Relaxed point defects in MgCdAl2Li2P4 (I-4)

Each is one defect in a periodic cell, named by the atoms that it adds and removes. Nearby atoms may have rearranged, and its site needn't be the most stable one. Unless it was free, the lattice is the bulk crystal's, which may come from another functional.

One Cd vacancy (Al12Cd5Li12Mg6P24, net moment 1 μB), relaxed in r2SCAN:
59
Lattice="2.8848 -8.6545 -5.7662 -8.6545 2.8848 -5.7662 20.1937 2.8848 5.7662" pbc="T T T"
P -4.074 -4.461 -10.149
Li 0.002 -5.746 -8.666
Li -5.714 -2.853 -8.563
P 1.482 -7.052 -7.211
P 4.305 -4.506 -7.174
P -4.369 -1.272 -7.194
P -1.409 -4.495 -7.118
Mg -2.915 -2.858 -5.913
Al -5.769 0.014 -5.786
Al 0.009 0.006 -5.772
Al 0.05 -5.768 -5.728
Al 5.817 -5.755 -5.716
Mg 2.876 -2.91 -5.739
Mg 8.658 -2.896 -5.75
P -1.296 -1.469 -4.376
P 1.34 -4.347 -4.29
P 7.052 -4.281 -4.32
P 12.808 -4.308 -4.322
P 4.5 -1.497 -4.323
P 10.285 -1.491 -4.322
P 1.299 1.48 -4.349
P -4.552 1.558 -4.332
Cd 8.565 -5.765 -2.867
Cd 14.417 -5.77 -2.865
Al 0.009 -2.902 -2.929
Li 2.868 -2.925 -2.91
Li 8.651 -2.895 -2.927
Li 14.458 -2.876 -2.937
Cd -2.885 0.011 -2.902
Li 0.005 -0.005 -2.864
Cd 2.895 -0.013 -2.882
Li 5.789 -0.023 -2.855
Cd 8.671 -0.003 -2.894
Al 0.014 2.887 -2.89
Li 2.894 2.887 -2.915
Al 5.779 2.887 -2.9
Li 11.513 -5.769 -2.827
Al 5.749 -2.96 -2.832
Al 11.558 -2.889 -2.84
Li 11.609 -0.026 -2.842
Al 17.328 -2.809 -2.743
P 13.015 -1.594 -1.471
P 10.121 -4.181 -1.419
P 15.895 -4.164 -1.399
P 1.384 -1.597 -1.443
P 7.186 -1.608 -1.43
P 4.374 1.61 -1.432
P 10.139 1.608 -1.441
P 7.19 4.17 -1.447
Al 14.401 -2.884 0.004
Mg 5.784 0.006 0.002
Mg 11.586 -0.009 -0.023
Al 8.661 2.879 -0.006
Mg 11.502 5.749 -0.009
P 15.713 -1.409 1.41
P 7.372 1.423 1.439
P 13.145 1.427 1.435
Li 17.318 -0.003 2.79
Li 14.408 2.917 2.924
